Relaxed structures: Mg(0001) on YF3(010) (β-YF3 structure)

The metal film is strained to fit the substrate, and the learned potential PET-MAD placed it. DFT then relaxed the substrate's upper half and the film's two nearest planes, with the rest of the film rigid.

The substrate's slab alone (96 F and 32 Y atoms), relaxed in r2SCAN+rVV10:
128
Lattice="0 6.3644 0 -17.3874 0 0 0 0 33.9143" pbc="T T F"
F -13.648 1.011 5.5
F -9.301 1.011 5.5
F -4.954 1.011 5.5
F -0.607 1.011 5.5
F -14.611 4.194 5.5
F -10.264 4.194 5.5
F -5.917 4.194 5.5
F -1.57 4.194 5.5
F -15.669 0.136 6.714
F -11.323 0.136 6.714
F -6.976 0.136 6.714
F -2.629 0.136 6.714
F -16.935 3.318 6.714
F -12.589 3.318 6.714
F -8.242 3.318 6.714
F -3.895 3.318 6.714
Y -14.867 2.38 6.757
Y -10.521 2.38 6.757
Y -6.174 2.38 6.757
Y -1.827 2.38 6.757
Y -13.39 5.563 6.757
Y -9.044 5.563 6.757
Y -4.697 5.563 6.757
Y -0.35 5.563 6.757
F -13.6 1.054 8.074
F -9.253 1.054 8.074
F -4.906 1.054 8.074
F -0.559 1.054 8.074
F -14.658 4.236 8.074
F -10.311 4.236 8.074
F -5.964 4.236 8.074
F -1.617 4.236 8.074
F -15.743 2.139 8.891
F -11.397 2.139 8.891
F -7.05 2.139 8.891
F -2.703 2.139 8.891
F -16.86 5.321 8.892
F -12.514 5.321 8.892
F -8.167 5.321 8.892
F -3.82 5.321 8.892
Y -17.106 0.831 10.19
Y -12.759 0.831 10.19
Y -8.412 0.831 10.19
Y -4.065 0.831 10.19
F -13.418 3.042 10.198
F -9.072 3.042 10.198
F -4.725 3.042 10.198
F -0.378 3.042 10.198
Y -15.497 4.013 10.191
Y -11.15 4.013 10.191
Y -6.803 4.013 10.191
Y -2.457 4.013 10.191
F -14.838 6.225 10.197
F -10.491 6.225 10.197
F -6.144 6.225 10.197
F -1.797 6.225 10.197
F -15.728 2.126 11.468
F -11.381 2.126 11.468
F -7.034 2.126 11.468
F -2.687 2.126 11.468
F -16.874 5.308 11.468
F -12.527 5.308 11.468
F -8.18 5.308 11.468
F -3.833 5.308 11.468
F -13.554 1.056 12.332
F -9.207 1.056 12.332
F -4.861 1.056 12.332
F -0.514 1.056 12.332
F -14.7 4.239 12.332
F -10.353 4.239 12.332
F -6.007 4.239 12.332
F -1.66 4.239 12.332
F -15.592 0.137 13.6
F -11.245 0.137 13.6
F -6.898 0.137 13.6
F -2.551 0.137 13.6
Y -14.933 2.349 13.607
Y -10.586 2.349 13.607
Y -6.239 2.349 13.607
Y -1.892 2.349 13.607
F -17.011 3.32 13.6
F -12.664 3.32 13.6
F -8.317 3.32 13.6
F -3.971 3.32 13.6
Y -13.324 5.531 13.607
Y -8.977 5.531 13.607
Y -4.63 5.531 13.607
Y -0.283 5.531 13.607
F -13.57 1.04 14.906
F -9.223 1.04 14.906
F -4.876 1.04 14.906
F -0.53 1.04 14.906
F -14.687 4.222 14.906
F -10.34 4.222 14.906
F -5.994 4.222 14.906
F -1.647 4.222 14.906
F -15.773 2.123 15.72
F -11.426 2.123 15.72
F -7.08 2.123 15.72
F -2.733 2.123 15.72
F -16.831 5.306 15.72
F -12.485 5.306 15.72
F -8.138 5.306 15.72
F -3.791 5.306 15.72
Y -17.04 0.795 17.037
Y -12.694 0.795 17.037
Y -8.347 0.795 17.037
Y -4 0.795 17.037
Y -15.565 3.978 17.036
Y -11.218 3.978 17.036
Y -6.871 3.978 17.036
Y -2.524 3.978 17.036
F -13.496 3.04 17.08
F -9.149 3.04 17.08
F -4.803 3.04 17.08
F -0.456 3.04 17.08
F -14.762 6.222 17.08
F -10.415 6.222 17.08
F -6.068 6.222 17.08
F -1.721 6.222 17.08
F -15.821 2.165 18.293
F -11.474 2.165 18.293
F -7.128 2.165 18.293
F -2.781 2.165 18.293
F -16.784 5.347 18.293
F -12.437 5.347 18.293
F -8.09 5.347 18.293
F -3.743 5.347 18.293

The strained film alone (48 Mg atoms), relaxed in r2SCAN+rVV10:
48
Lattice="0 6.3644 0 -17.3874 0 0 0 0 33.9143" pbc="T T F"
Mg -12.402 0.278 20.554
Mg -6.606 0.278 20.554
Mg -0.81 0.278 20.554
Mg -15.3 1.869 20.554
Mg -9.504 1.869 20.554
Mg -3.708 1.869 20.554
Mg -12.402 3.46 20.554
Mg -6.606 3.46 20.554
Mg -0.81 3.46 20.554
Mg -15.3 5.051 20.554
Mg -9.504 5.051 20.554
Mg -3.708 5.051 20.554
Mg -14.295 0.277 23.127
Mg -8.499 0.277 23.127
Mg -2.704 0.277 23.127
Mg -17.193 1.868 23.127
Mg -11.397 1.868 23.127
Mg -5.601 1.868 23.127
Mg -14.295 3.459 23.127
Mg -8.499 3.459 23.127
Mg -2.704 3.459 23.127
Mg -17.193 5.05 23.127
Mg -11.397 5.05 23.127
Mg -5.601 5.05 23.127
Mg -12.395 0.278 25.699
Mg -6.599 0.278 25.699
Mg -0.803 0.278 25.699
Mg -15.293 1.869 25.699
Mg -9.497 1.869 25.699
Mg -3.701 1.869 25.699
Mg -12.395 3.46 25.699
Mg -6.599 3.46 25.699
Mg -0.803 3.46 25.699
Mg -15.293 5.051 25.699
Mg -9.497 5.051 25.699
Mg -3.701 5.051 25.699
Mg -14.326 0.278 28.261
Mg -8.531 0.278 28.261
Mg -2.735 0.278 28.261
Mg -17.224 1.869 28.261
Mg -11.429 1.869 28.261
Mg -5.633 1.869 28.261
Mg -14.326 3.46 28.261
Mg -8.531 3.46 28.261
Mg -2.735 3.46 28.261
Mg -17.224 5.051 28.261
Mg -11.429 5.051 28.261
Mg -5.633 5.051 28.261
